Relaxed point defects in AlZnAsS (Pca21)

Each is one defect in a periodic cell, named by the atoms that it adds and removes. Nearby atoms may have rearranged, and its site needn't be the most stable one. Unless it was free, the lattice is the bulk crystal's, which may come from another functional.

S in place of one Al atom (Al15As16S17Zn16, charge +3), relaxed in r2SCAN:
64
Lattice="-6.7687 -7.7774 6.4363 6.7687 -7.7774 6.4363 -6.7687 7.7774 6.4363" pbc="T T T"
Al -0.55 -1.118 3.147
As -0.579 -0.984 5.564
As -3.961 0.976 5.58
S -0.625 -4.84 5.699
S -3.948 -2.958 5.675
S -6.148 -6.975 6.431
Al 0.516 -6.735 6.392
Al -2.868 -1.033 6.382
Al -6.26 1.035 6.375
Zn 3.969 -4.826 6.482
Zn 0.539 -2.913 6.512
Zn -6.154 -2.846 6.512
Zn -2.748 2.832 6.489
Zn -2.838 -4.834 6.562
Zn -6.082 4.751 6.58
As -2.801 -8.84 8.821
As 3.951 -8.783 8.8
As -6.13 -6.859 8.783
As 0.582 -6.73 8.812
As -2.788 -1.009 8.822
As -6.184 1.006 8.791
S -2.818 -4.797 8.912
S 3.945 -4.836 8.871
S -6.203 -2.933 8.888
S 0.56 -2.915 8.907
S -2.832 2.967 8.869
S -6.222 4.761 8.917
Al -0.475 -0.954 9.529
Al -0.475 -8.783 9.563
Al -3.765 -6.757 9.575
Al 2.883 -6.754 9.6
Zn -7.377 -4.83 9.63
Al -7.296 -0.998 9.556
Al -3.885 1.031 9.563
Zn 2.782 -10.681 9.718
Zn -0.577 -4.835 9.733
Zn -3.987 -2.875 9.743
Zn -4 -10.715 9.755
Zn -7.389 2.845 9.754
S -0.671 -12.312 12.044
As -0.622 -8.75 11.983
As -3.958 -6.754 11.987
S -7.288 -4.821 12.028
As -0.478 -1.087 12.048
As -7.358 -0.958 11.992
As -3.954 1.042 11.996
S -4.02 -10.722 12.115
S -0.573 -4.8 12.123
S -10.689 -3.027 12.097
S -3.894 -2.912 12.118
As -10.719 0.908 12.07
Al -2.919 -8.815 12.794
Al -6.264 -6.737 12.796
Al -2.893 -0.956 12.835
Zn -6.163 -2.882 12.896
Al -9.611 -1.179 12.863
Zn -2.808 -4.865 12.967
As -2.83 -8.782 15.223
As -6.23 -6.671 15.241
S -6.199 -2.927 15.278
S -2.848 -4.84 15.374
Al -3.949 -6.768 15.964
Zn -3.963 -10.69 16.136
Zn -7.405 -4.76 16.181

S in place of one Al atom (Al15As16S17Zn16, charge +1), loosely relaxed in r2SCAN:
64
Lattice="-6.7687 -7.7774 6.4363 6.7687 -7.7774 6.4363 -6.7687 7.7774 6.4363" pbc="T T T"
S 0.561 -3.018 2.497
Al -0.531 -1.114 3.151
As 2.828 -6.721 5.564
As -0.602 -0.969 5.57
As -3.973 0.99 5.573
S -0.624 -4.846 5.7
S -3.965 -2.96 5.684
S -6.134 -6.999 6.409
Al 0.528 -6.752 6.365
Al -2.889 -1.024 6.371
Al -6.263 1.071 6.366
Zn -2.86 -4.863 6.546
Zn 3.968 -4.793 6.472
Zn 0.52 -2.88 6.507
Zn -6.219 -2.785 6.474
Zn -2.739 2.835 6.48
Zn -6.077 4.753 6.582
As -2.768 -8.853 8.821
As 3.966 -8.789 8.804
As -6.121 -6.873 8.788
As 0.589 -6.747 8.788
As -2.786 -1.008 8.817
As -6.181 1.002 8.792
S -2.837 -4.826 8.912
S 3.939 -4.832 8.876
S -6.198 -2.941 8.872
S 0.553 -2.933 8.908
S -2.845 2.959 8.855
Al -0.467 -8.783 9.588
Al -3.788 -6.804 9.577
Al 2.878 -6.757 9.588
Zn -7.362 -4.861 9.601
Al -7.286 -1.014 9.554
Al -0.477 -0.973 9.553
Al -3.885 1.028 9.573
Zn 2.78 -10.684 9.728
Zn -0.582 -4.867 9.722
Zn -3.982 -2.88 9.733
Zn -3.973 -10.713 9.774
Zn -7.388 2.836 9.752
S -0.731 -12.235 12.036
As -0.603 -8.67 12.001
As -3.992 -6.75 12
S -7.289 -4.813 12.035
As -7.336 -0.988 11.983
S -4.04 -10.687 12.137
S -0.577 -4.785 12.117
S -10.674 -3.025 12.103
S -3.872 -2.912 12.118
As -0.474 -1.144 12.061
As -10.69 0.868 12.065
Al -2.897 -8.784 12.781
Al -6.273 -6.734 12.81
Al -2.866 -0.946 12.829
Zn -6.141 -2.876 12.904
Al -9.578 -1.165 12.854
Zn -2.808 -4.878 12.965
As -2.824 -8.78 15.222
As -6.257 -6.674 15.257
S -6.187 -2.923 15.285
S -2.857 -4.854 15.376
Al -3.97 -6.783 15.985
Zn -3.964 -10.687 16.14
Zn -7.422 -4.745 16.22

S in place of one Al atom (Al15As16S17Zn16, charge +2, atomic moments summing to 0.6 μB), relaxed in r2SCAN:
64
Lattice="-6.7687 -7.7774 6.4363 6.7687 -7.7774 6.4363 -6.7687 7.7774 6.4363" pbc="T T T"
Al -0.54 -1.119 3.149
As -0.581 -0.976 5.568
As -3.969 0.988 5.576
S -0.625 -4.843 5.699
S -3.942 -2.954 5.68
S -6.156 -6.966 6.413
Al 0.52 -6.74 6.38
Al -2.867 -1.014 6.373
Al -6.253 1.031 6.373
Zn 3.953 -4.812 6.483
Zn 0.528 -2.895 6.514
Zn -6.139 -2.815 6.534
Zn -2.746 2.841 6.484
Zn -2.846 -4.852 6.556
Zn -6.084 4.755 6.576
As -2.787 -8.851 8.818
As 3.962 -8.784 8.802
As -6.13 -6.861 8.785
As 0.589 -6.745 8.802
As -2.784 -1.01 8.818
As -6.186 1.002 8.792
S -2.83 -4.815 8.913
S 3.942 -4.828 8.875
S -6.199 -2.938 8.901
S 0.552 -2.93 8.913
S -2.842 2.96 8.865
S -6.215 4.761 8.924
Al -0.478 -0.967 9.54
Al -0.479 -8.79 9.557
Al -3.779 -6.789 9.57
Al 2.882 -6.756 9.592
Zn -7.371 -4.856 9.622
Al -7.294 -1.001 9.562
Al -3.887 1.023 9.563
Zn 2.789 -10.683 9.72
Zn -0.581 -4.862 9.729
Zn -3.973 -2.881 9.744
Zn -3.989 -10.715 9.761
Zn -7.388 2.841 9.75
S -0.706 -12.223 12.027
As -0.623 -8.756 11.986
As -3.978 -6.747 11.991
S -7.292 -4.81 12.036
As -7.35 -0.967 11.99
As -3.947 1.048 11.995
S -4.026 -10.71 12.127
S -0.57 -4.812 12.122
S -10.683 -3.024 12.099
S -3.881 -2.915 12.122
As -0.481 -1.1 12.056
As -10.718 0.894 12.066
Al -2.92 -8.795 12.791
Al -6.268 -6.728 12.796
Al -2.884 -0.95 12.834
Zn -6.153 -2.869 12.897
Al -9.602 -1.163 12.854
Zn -2.802 -4.872 12.966
As -2.827 -8.781 15.225
As -6.242 -6.681 15.246
S -6.184 -2.926 15.283
S -2.853 -4.849 15.373
Al -3.96 -6.775 15.973
Zn -3.969 -10.686 16.142
Zn -7.408 -4.759 16.167

As in place of one Al atom (Al15As17S16Zn16, charge +1, atomic moments summing to 0.6 μB), relaxed in r2SCAN:
64
Lattice="-6.7687 -7.7774 6.4363 6.7687 -7.7774 6.4363 -6.7687 7.7774 6.4363" pbc="T T T"
S 0.56 -2.982 2.477
Al -0.532 -1.074 3.148
As -0.583 -0.995 5.572
As -3.969 1.001 5.572
S -0.578 -4.829 5.687
S -3.943 -2.958 5.682
As -6.253 -6.8 6.348
Al 0.52 -6.754 6.366
Al -2.877 -1.014 6.362
Al -6.26 1.028 6.363
Zn -2.8 -4.853 6.537
Zn 3.951 -4.85 6.51
Zn 0.574 -2.894 6.503
Zn -6.163 -2.817 6.52
Zn -2.774 2.865 6.503
Zn -6.117 4.803 6.552
As -2.791 -8.81 8.805
As 3.959 -8.785 8.795
As -6.156 -6.812 8.825
As 0.581 -6.757 8.791
As -2.801 -1.009 8.796
As -6.186 1.007 8.79
S 0.566 -10.72 8.879
S -2.829 -4.812 8.907
S 3.942 -4.824 8.896
S -6.208 -2.952 8.9
S 0.557 -2.952 8.897
S -2.838 2.962 8.887
Al -0.5 -1.009 9.546
Al -0.491 -8.788 9.578
Al -3.824 -6.77 9.584
Al 2.872 -6.758 9.585
Al -7.282 -1.01 9.57
Al -3.891 1.02 9.572
Zn -3.977 -10.682 9.746
Zn 2.787 -10.678 9.726
Zn -7.371 -4.863 9.69
Zn -0.585 -4.875 9.731
Zn -3.979 -2.883 9.737
Zn -7.372 2.869 9.734
As -0.593 -8.751 12
As -3.972 -6.758 12.007
As -0.567 -1.126 12.011
As -7.343 -0.993 11.998
As -10.669 0.96 12.023
As -3.951 1.026 12.001
S -0.63 -12.407 12.082
S -3.97 -10.72 12.122
S -7.315 -4.819 12.087
S -0.562 -4.813 12.12
S -10.694 -2.987 12.108
S -3.923 -2.944 12.12
Al -2.884 -8.79 12.79
Al -6.263 -6.749 12.803
Al -9.611 -1.096 12.831
Al -2.895 -0.996 12.815
Zn -6.172 -2.887 12.927
Zn -2.792 -4.877 12.953
As -2.811 -8.786 15.222
As -6.214 -6.736 15.245
S -2.839 -4.83 15.349
Al -3.917 -6.768 15.984
Zn -3.976 -10.673 16.15
Zn -7.386 -4.827 16.153

Zn in place of one S atom (Al16As16S15Zn17, charge -2), loosely relaxed in r2SCAN:
64
Lattice="-6.7687 -7.7774 6.4363 6.7687 -7.7774 6.4363 -6.7687 7.7774 6.4363" pbc="T T T"
S 0.524 -2.905 2.478
Al -0.455 -0.829 3.146
As -3.954 -6.726 5.592
S -3.861 -2.934 5.597
As -0.54 -0.96 5.57
As -3.968 0.975 5.593
S -0.51 -4.828 5.658
Al 0.513 -6.794 6.328
Al -6.26 -6.652 6.385
Al -2.841 -1.043 6.378
Al -6.257 0.941 6.399
Zn 3.946 -4.892 6.475
Zn -2.763 -4.83 6.515
Zn -6.303 -2.904 6.513
Zn 0.592 -2.878 6.497
Zn -2.851 2.889 6.535
Zn -6.164 4.904 6.525
Zn -5.853 -3.49 8.694
As -2.885 -8.747 8.771
As 4.028 -8.717 8.814
As 0.585 -6.835 8.755
As -6.243 -6.381 8.826
As -2.746 -1.028 8.813
As -6.245 0.722 8.822
S 0.555 -10.724 8.937
S -2.663 -4.831 8.895
S 3.759 -4.833 8.859
S 0.516 -2.942 8.894
S -2.924 2.95 8.9
Al -0.579 -8.793 9.539
Al -3.906 -6.639 9.54
Al -3.93 0.942 9.549
Al 2.829 -6.78 9.602
Al -7.31 -1.619 9.584
Al -0.486 -0.97 9.594
Zn -4.015 -10.643 9.721
Zn 2.873 -10.64 9.706
Zn -0.509 -4.945 9.743
Zn -7.294 2.764 9.7
Zn -4 -2.882 9.904
Zn -7.705 -4.268 9.956
As -0.626 -8.77 11.932
S -0.655 -12.634 11.974
As -3.957 -6.719 11.983
As -7.361 -1.033 12.001
As -0.524 -0.957 12.036
As -3.967 0.983 11.983
S -3.952 -10.711 12.108
S -10.716 -2.945 12.091
S -0.492 -4.843 12.156
S -7.37 -4.809 12.28
S -3.841 -2.93 12.3
Al -2.885 -8.759 12.787
Al -6.231 -6.728 12.818
Al -9.648 -1.004 12.783
Al -2.811 -0.974 12.837
Zn -2.731 -4.891 12.976
Zn -6.152 -2.865 12.995
As -2.813 -8.772 15.213
As -6.135 -6.748 15.232
S -2.775 -4.832 15.354
Al -3.859 -6.751 16.04
Zn -4.038 -10.627 16.102
Zn -7.424 -4.91 16.082

Zn in place of one S atom (Al16As16S15Zn17, charge -4), loosely relaxed in r2SCAN:
64
Lattice="-6.7687 -7.7774 6.4363 6.7687 -7.7774 6.4363 -6.7687 7.7774 6.4363" pbc="T T T"
Al -0.466 -1.043 3.127
As -3.979 -6.728 5.585
S -3.906 -2.901 5.624
As -0.551 -1.01 5.575
As -3.975 1.003 5.579
S -0.539 -4.844 5.672
Al 0.484 -6.845 6.301
Al -6.279 -6.67 6.429
Al -2.853 -1.025 6.369
Al -6.272 1.023 6.398
Zn 3.952 -4.902 6.479
Zn -2.818 -4.824 6.547
Zn 0.59 -2.908 6.517
Zn -2.83 2.901 6.536
Zn -6.156 4.91 6.503
Zn -6.317 -2.698 6.821
As 0.619 -6.856 8.73
Zn -5.539 -3.984 8.652
As 3.993 -8.767 8.821
As -2.895 -8.706 8.771
As -2.753 -0.964 8.794
As -6.258 0.866 8.796
As -6.329 -6.701 8.852
S -2.664 -4.826 8.89
S 3.772 -4.844 8.851
S 0.553 -2.938 8.911
S -2.867 2.991 8.916
S -6.198 4.766 8.901
S 0.504 -10.731 8.955
Al -6.893 -1.797 9.364
Al -0.595 -8.769 9.546
Al -3.978 -6.59 9.518
Al -3.951 1.017 9.513
Al 2.858 -6.783 9.589
Al -0.497 -0.988 9.597
Zn -3.98 -10.619 9.728
Zn 2.781 -10.638 9.726
Zn -0.514 -4.972 9.692
Zn -7.336 2.792 9.705
Zn -7.574 -4.272 9.879
Zn -4.447 -2.363 9.967
As -0.626 -8.709 11.929
As -7.371 -1.056 11.895
As -3.984 -6.709 11.979
As -0.555 -0.962 12.034
As -3.982 0.993 11.963
S -0.627 -12.588 12.064
S -3.942 -10.696 12.116
S -0.517 -4.798 12.11
S -10.704 -2.934 12.088
S -7.369 -4.843 12.294
S -3.909 -2.904 12.296
Al -2.88 -8.724 12.819
Al -6.253 -6.755 12.824
Al -9.617 -0.985 12.778
Al -2.848 -0.977 12.842
Zn -2.771 -4.858 12.949
Zn -6.219 -2.851 13.006
As -2.644 -8.752 15.226
As -6.123 -6.778 15.25
S -2.824 -4.812 15.35
Al -3.825 -6.795 16.027
Zn -3.948 -10.582 16.068
Zn -7.391 -4.936 16.169

Zn in place of one S atom (Al16As16S15Zn17, charge -1, atomic moments summing to 0.5 μB), loosely relaxed in r2SCAN:
64
Lattice="-6.7687 -7.7774 6.4363 6.7687 -7.7774 6.4363 -6.7687 7.7774 6.4363" pbc="T T T"
S 0.52 -2.907 2.481
Al -0.478 -0.845 3.137
As -3.958 -6.735 5.599
S -3.805 -2.936 5.559
As -0.534 -0.963 5.562
As -3.975 0.992 5.588
S -0.516 -4.824 5.66
Al 0.518 -6.773 6.348
Al -2.829 -1.012 6.348
Al -6.261 -6.669 6.396
Zn -6.069 -2.913 6.383
Al -6.261 0.943 6.407
Zn -2.751 -4.852 6.51
Zn 3.972 -4.88 6.487
Zn 0.592 -2.881 6.496
Zn -2.85 2.891 6.55
Zn -6.168 4.897 6.533
Zn -5.915 -3.45 8.662
As -2.882 -8.761 8.795
As 4.007 -8.725 8.778
As 0.572 -6.815 8.775
As -6.252 -6.399 8.839
As -2.752 -0.992 8.784
As -6.262 0.746 8.834
S 0.556 -10.723 8.937
S -2.689 -4.846 8.899
S 3.776 -4.82 8.876
S 0.494 -2.95 8.894
S -2.919 2.948 8.916
Al -0.569 -8.793 9.566
Al 2.831 -6.777 9.596
Al -3.923 -6.678 9.561
Al -7.379 -1.506 9.648
Al -0.487 -0.977 9.602
Al -3.952 0.962 9.566
Zn -4.024 -10.656 9.736
Zn 2.863 -10.649 9.654
Zn -7.316 2.788 9.698
Zn -0.519 -4.93 9.774
Zn -3.852 -2.91 9.766
Zn -7.71 -4.287 9.977
S -0.608 -12.603 12.019
As -0.59 -8.812 11.977
As -3.946 -6.747 11.999
As -7.362 -1.021 12.05
As -0.536 -0.969 12.039
As -3.963 1.002 11.996
S -3.948 -10.724 12.121
S -10.718 -2.949 12.108
S -0.504 -4.845 12.167
S -3.887 -2.942 12.182
S -7.367 -4.811 12.274
Al -2.87 -8.79 12.801
Al -6.227 -6.739 12.82
Al -9.659 -1.01 12.809
Al -2.837 -0.99 12.799
Zn -2.754 -4.884 12.949
Zn -6.164 -2.877 13.001
As -2.855 -8.784 15.229
As -6.156 -6.749 15.239
S -2.791 -4.832 15.327
Al -3.876 -6.742 16.043
Zn -4.072 -10.644 16.129
Zn -7.418 -4.899 16.112

Zn in place of one S atom (Al16As16S15Zn17, charge -3, atomic moments summing to 0.5 μB), loosely relaxed in r2SCAN:
64
Lattice="-6.7687 -7.7774 6.4363 6.7687 -7.7774 6.4363 -6.7687 7.7774 6.4363" pbc="T T T"
S 0.543 -2.955 2.467
Al -0.45 -0.924 3.129
As -3.964 -6.735 5.583
S -3.863 -2.917 5.594
As -0.546 -0.992 5.567
As -3.974 0.998 5.577
S -0.532 -4.836 5.67
Al 0.495 -6.819 6.314
Al -6.266 -6.674 6.404
Al -2.846 -1.02 6.366
Al -6.262 0.988 6.401
Zn 3.953 -4.902 6.476
Zn -2.798 -4.838 6.542
Zn 0.593 -2.899 6.504
Zn -2.841 2.895 6.538
Zn -6.166 4.899 6.512
Zn -6.237 -2.839 6.584
As 0.569 -6.832 8.746
Zn -5.797 -3.774 8.651
As -2.876 -8.741 8.771
As 4.011 -8.733 8.814
As -6.266 -6.536 8.84
S 3.75 -4.847 8.85
As -2.748 -0.968 8.795
As -6.231 0.841 8.808
S -2.751 -4.787 8.899
S 0.531 -2.943 8.9
S -2.877 2.991 8.908
S 0.544 -10.729 8.956
Al -3.924 -6.645 9.533
Al -6.981 -1.718 9.527
Al -3.93 1.013 9.523
Al -0.578 -8.792 9.554
Al 2.821 -6.779 9.588
Al -0.49 -0.983 9.595
Zn -4.006 -10.63 9.73
Zn 2.846 -10.646 9.699
Zn -0.577 -4.94 9.699
Zn -7.313 2.795 9.705
Zn -7.703 -4.248 9.965
Zn -4.359 -2.461 9.954
As -0.606 -8.758 11.948
S -0.642 -12.629 12.002
As -3.955 -6.734 11.987
As -7.36 -1.054 11.962
As -0.543 -0.967 12.032
As -3.978 0.987 11.97
S -3.942 -10.708 12.116
S -0.514 -4.824 12.121
S -10.712 -2.943 12.092
S -7.364 -4.842 12.306
S -3.885 -2.918 12.3
Al -2.866 -8.758 12.826
Al -6.232 -6.759 12.822
Al -9.632 -1.002 12.779
Al -2.833 -0.976 12.838
Zn -2.751 -4.878 12.956
Zn -6.185 -2.863 13.019
As -2.666 -8.788 15.239
As -6.11 -6.78 15.241
S -2.794 -4.831 15.345
Al -3.815 -6.799 16.026
Zn -3.99 -10.601 16.081
Zn -7.391 -4.935 16.115

Zn in place of one As atom (Al16As15S16Zn17, charge +1), relaxed in r2SCAN:
64
Lattice="-6.7687 -7.7774 6.4363 6.7687 -7.7774 6.4363 -6.7687 7.7774 6.4363" pbc="T T T"
Al -0.32 -1.175 3.335
As -4.03 -6.748 5.614
As -3.964 0.994 5.575
S -0.573 -4.836 5.72
S -3.922 -2.952 5.677
As -0.568 -1.044 5.696
Al -6.409 -6.505 6.213
Al 0.511 -6.775 6.363
Zn -6.16 -2.821 6.449
Al -2.887 -1.023 6.391
Al -6.263 1.051 6.358
Zn -2.812 -4.901 6.543
Zn 3.944 -4.861 6.457
Zn -2.775 2.879 6.458
Zn -6.163 4.914 6.516
Zn 0.598 -2.945 6.582
Zn -6.302 -6.849 8.61
As -2.791 -8.881 8.779
As 4.163 -8.706 8.807
As 0.605 -6.773 8.79
As -2.795 -1.059 8.818
As -6.175 0.992 8.785
S -2.814 2.897 8.841
S 0.647 -10.664 8.851
S -2.945 -4.965 8.941
S 3.888 -4.806 8.857
S -6.174 -2.93 8.854
S -6.16 4.715 8.915
S 0.518 -2.98 8.953
Al -0.488 -8.785 9.571
Al 2.901 -6.778 9.594
Zn -7.486 -4.65 9.62
Al -7.292 -1.005 9.578
Al -0.5 -0.997 9.594
Al -3.881 0.972 9.579
Zn -3.932 -10.772 9.731
Zn 2.907 -10.623 9.719
Al -3.921 -6.977 9.712
Zn -0.641 -4.933 9.74
Zn -3.931 -2.957 9.763
Zn -7.361 2.83 9.778
S -0.655 -12.398 11.951
As -0.599 -8.73 11.998
S -7.297 -4.846 12
As -7.382 -1.001 12.001
As -0.544 -0.942 12.039
As -3.964 0.999 12.007
S -3.974 -10.723 12.121
As -3.959 -6.768 12.089
S -0.556 -4.782 12.127
S -10.711 -2.968 12.121
S -3.911 -2.943 12.15
Al -2.879 -8.811 12.827
Al -6.255 -6.767 12.815
Al -9.685 -1.011 12.789
Al -2.832 -0.993 12.809
Zn -6.165 -2.875 12.896
Zn -2.766 -4.863 12.974
As -6.195 -6.737 15.234
As -2.825 -8.787 15.254
S -2.805 -4.822 15.363
Al -3.911 -6.745 16.042
Zn -7.346 -4.792 16.04
Zn -4.023 -10.658 16.186

Zn in place of one As atom (Al16As15S16Zn17, charge +3), relaxed in r2SCAN:
64
Lattice="-6.7687 -7.7774 6.4363 6.7687 -7.7774 6.4363 -6.7687 7.7774 6.4363" pbc="T T T"
S 0.568 -2.997 2.492
Al -0.451 -1.055 3.161
As -0.557 -0.968 5.595
As -3.98 1.005 5.608
As -4.002 -6.769 5.739
S -0.591 -4.802 5.724
S -3.928 -2.94 5.714
Al 0.494 -6.735 6.389
Al -2.868 -0.998 6.387
Al -6.276 1.035 6.387
Zn 3.963 -4.888 6.49
Zn 0.588 -2.891 6.531
Zn -6.152 -2.833 6.498
Zn -2.838 2.88 6.544
Zn -6.128 4.8 6.543
Zn -2.792 -4.816 6.571
Zn -5.735 -7.568 7.728
As -2.811 -8.857 8.807
As 4.028 -8.745 8.824
As 0.586 -6.754 8.812
As -2.801 -1.031 8.828
As -6.177 1.02 8.809
S 0.619 -10.656 8.913
S -2.903 -4.877 8.944
S 3.956 -4.85 8.897
S -6.19 -2.976 8.916
S 0.546 -2.99 8.924
S -2.854 2.948 8.906
Al -0.493 -8.757 9.621
Al -3.843 -6.847 9.637
Al 2.869 -6.772 9.634
Al -0.525 -1.103 9.622
Al -7.267 -0.991 9.583
Al -3.893 0.998 9.608
Zn -3.988 -10.717 9.795
Zn 2.867 -10.655 9.772
Zn -0.621 -4.913 9.766
Zn -3.956 -2.911 9.798
Zn -7.369 2.862 9.788
Zn -7.618 -4.414 9.961
As -0.614 -8.753 12.041
As -4.012 -6.753 12.049
As -7.353 -0.98 12.009
As -3.982 1.018 12.027
S -0.588 -12.497 12.063
S -0.588 -4.803 12.146
S -10.714 -2.978 12.111
As -0.549 -0.986 12.144
S -3.958 -10.738 12.162
S -7.331 -4.777 12.215
S -3.917 -2.933 12.17
Al -2.905 -8.798 12.824
Al -6.284 -6.735 12.833
Al -9.62 -1.088 12.808
Al -2.903 -0.972 12.847
Zn -2.804 -4.866 12.988
Zn -6.139 -2.81 12.98
As -2.807 -8.812 15.259
As -6.195 -6.758 15.374
S -2.829 -4.834 15.394
Al -3.832 -6.784 16.071
Zn -7.434 -4.671 16.089
Zn -4.005 -10.694 16.162
Al -6.337 -6.642 17.956

Zn in place of one As atom (Al16As15S16Zn17, charge -1), loosely relaxed in r2SCAN:
64
Lattice="-6.7687 -7.7774 6.4363 6.7687 -7.7774 6.4363 -6.7687 7.7774 6.4363" pbc="T T T"
Al -0.276 -1.137 3.034
As -0.561 -1.007 5.508
As -3.96 1.01 5.552
As -4.117 -6.766 5.654
S -0.597 -4.84 5.716
S -3.932 -2.959 5.68
Al -2.852 -1.015 6.32
Al 0.513 -6.762 6.376
Al -6.536 -6.744 6.356
Al -6.257 1.016 6.36
Zn 3.98 -4.874 6.528
Zn -6.174 -2.885 6.467
Zn 0.577 -2.882 6.496
Zn -2.763 2.892 6.469
Zn -6.175 4.877 6.497
Zn -2.855 -4.925 6.566
Zn -6.213 -6.834 8.68
As -2.796 -0.994 8.744
As 4.078 -8.789 8.783
As -2.868 -8.706 8.838
As 0.633 -6.769 8.802
As -6.185 0.998 8.791
S 0.564 -10.678 8.889
S 4.049 -4.823 8.911
S 0.577 -2.986 8.878
S -6.151 -2.815 8.857
S -2.835 2.953 8.861
S -6.161 4.633 8.877
S -2.852 -4.85 8.964
Al -0.513 -1.047 9.526
Al -0.542 -8.758 9.573
Al 2.964 -6.762 9.558
Zn -7.025 -4.83 9.625
Al -7.295 -0.98 9.608
Al -3.885 1.016 9.571
Zn -3.941 -10.672 9.719
Zn 2.826 -10.623 9.727
Zn -0.6 -4.902 9.716
Zn -3.926 -2.878 9.719
Al -4.072 -6.727 9.784
Zn -7.393 2.822 9.774
As -0.623 -1.075 11.923
S -0.624 -12.516 12.001
As -0.59 -8.772 12.005
As -7.399 -0.982 12.037
As -3.961 1.008 12.005
S -3.946 -10.727 12.128
S -7.297 -4.807 12.092
S -0.563 -4.829 12.119
S -10.704 -2.954 12.131
S -3.963 -2.96 12.125
As -3.93 -6.763 12.161
Al -6.261 -6.76 12.792
Al -9.71 -0.977 12.84
Al -2.874 -1.033 12.793
Al -2.865 -8.809 12.851
Zn -6.202 -2.876 12.942
Zn -2.776 -4.848 13.009
As -6.22 -6.769 15.223
As -2.823 -8.779 15.281
S -2.851 -4.833 15.402
Al -3.954 -6.765 16.082
Zn -7.374 -4.843 16.093
Zn -3.937 -10.72 16.165

Zn in place of one As atom (Al16As15S16Zn17, charge -3), relaxed in r2SCAN:
64
Lattice="-6.7687 -7.7774 6.4363 6.7687 -7.7774 6.4363 -6.7687 7.7774 6.4363" pbc="T T T"
Al -0.396 -0.918 3.081
As -0.607 -1.036 5.56
As -3.949 1.008 5.557
S -0.549 -4.837 5.689
S -3.954 -2.969 5.708
Al 0.52 -6.766 6.378
Al -2.87 -1.027 6.371
Al -6.243 1.015 6.352
Al -6.304 -6.727 6.508
Zn -2.817 -4.935 6.537
Zn 4.004 -4.861 6.512
Zn -6.21 -2.928 6.537
Zn 0.587 -2.873 6.507
Zn -2.808 2.902 6.539
Zn -6.2 4.935 6.534
As -2.763 -8.764 8.797
As 3.987 -8.825 8.802
Zn -6.165 -6.764 8.792
As 0.605 -6.785 8.807
As -2.839 -0.999 8.794
As -6.192 0.992 8.785
S 0.587 -10.743 8.915
S -2.723 -4.783 8.911
S 3.853 -4.778 8.882
S -6.222 -2.94 8.91
S 0.571 -2.931 8.89
S -2.868 2.957 8.919
S -6.233 4.742 8.905
Al 2.928 -6.771 9.547
Al -3.995 -6.712 9.511
Al -0.497 -8.814 9.578
Al -7.259 -1.034 9.576
Al -0.531 -1.011 9.553
Al -3.91 1.018 9.6
Zn -4.01 -10.615 9.692
Zn -0.543 -4.866 9.726
Zn -3.99 -2.927 9.7
Zn -7.365 2.866 9.732
Zn 2.8 -10.663 9.754
Zn -7.342 -5.1 9.777
S -0.588 -12.562 12.022
As -0.564 -8.785 12.01
As -3.933 -6.766 11.994
As -7.345 -1 12.012
As -0.579 -0.99 11.955
As -10.774 1.005 11.968
As -3.954 1.008 12.027
S -3.944 -10.713 12.1
S -0.529 -4.817 12.123
S -3.935 -2.958 12.114
S -10.715 -2.938 12.137
S -7.359 -4.762 12.239
Al -6.265 -6.757 12.7
Al -2.87 -8.774 12.793
Al -9.653 -0.978 12.812
Al -2.842 -1.029 12.812
Zn -2.787 -4.905 12.952
Zn -6.164 -2.879 12.975
As -2.788 -8.799 15.221
As -6.185 -6.787 15.168
S -2.828 -4.823 15.344
Al -3.893 -6.777 15.998
Zn -7.364 -4.901 16.114
Zn -3.988 -10.66 16.175

Zn in place of one As atom (Al16As15S16Zn17, charge +2, atomic moments summing to 0.4 μB), loosely relaxed in r2SCAN:
64
Lattice="-6.7687 -7.7774 6.4363 6.7687 -7.7774 6.4363 -6.7687 7.7774 6.4363" pbc="T T T"
Al -0.519 -1.07 3.074
As -0.57 -0.98 5.541
As -3.98 1.013 5.584
As -3.993 -6.761 5.728
S -0.587 -4.82 5.707
S -3.939 -2.944 5.699
Al -2.871 -0.995 6.349
Al 0.491 -6.75 6.381
Al -6.27 1.017 6.379
Zn 3.954 -4.894 6.488
Zn -6.157 -2.868 6.5
Zn 0.586 -2.89 6.482
Zn -2.836 2.884 6.541
Zn -2.789 -4.812 6.566
Zn -6.141 4.827 6.552
Zn -5.761 -7.24 8.232
As -2.838 -8.773 8.832
As 3.947 -8.794 8.795
As 0.581 -6.774 8.804
As -2.817 -0.99 8.775
As -6.184 0.995 8.802
S 0.567 -10.701 8.91
S 3.964 -4.863 8.896
S -2.741 -4.74 8.945
S -6.182 -2.999 8.916
S 0.591 -2.982 8.875
S -2.859 2.977 8.907
S -6.216 4.749 8.924
Al -0.517 -8.775 9.613
Al 2.863 -6.793 9.608
Al -3.762 -6.651 9.644
Al -0.55 -1.128 9.581
Al -7.261 -1.015 9.595
Al -3.897 1.025 9.59
Zn -4 -10.662 9.774
Zn 2.802 -10.678 9.759
Zn -0.526 -4.88 9.774
Zn -3.937 -2.865 9.78
Zn -7.374 2.849 9.77
Zn -7.575 -4.49 9.942
As -0.599 -8.781 12.036
As -0.614 -1.085 12.036
As -7.367 -0.998 12.022
As -3.989 1.015 12.011
S -0.587 -12.549 12.087
S -3.944 -10.733 12.145
As -3.978 -6.742 12.066
S -10.711 -2.968 12.124
S -3.943 -2.954 12.147
S -7.328 -4.812 12.205
S -0.567 -4.818 12.152
Al -2.887 -8.793 12.821
Al -6.264 -6.773 12.832
Al -9.642 -1.061 12.838
Al -2.922 -0.996 12.813
Zn -2.788 -4.865 13.005
Zn -6.155 -2.841 12.975
As -2.789 -8.811 15.254
As -6.191 -6.791 15.373
S -2.837 -4.831 15.395
Al -3.832 -6.786 16.089
Zn -7.428 -4.759 16.106
Zn -3.981 -10.68 16.172
Al -6.343 -6.743 18.105
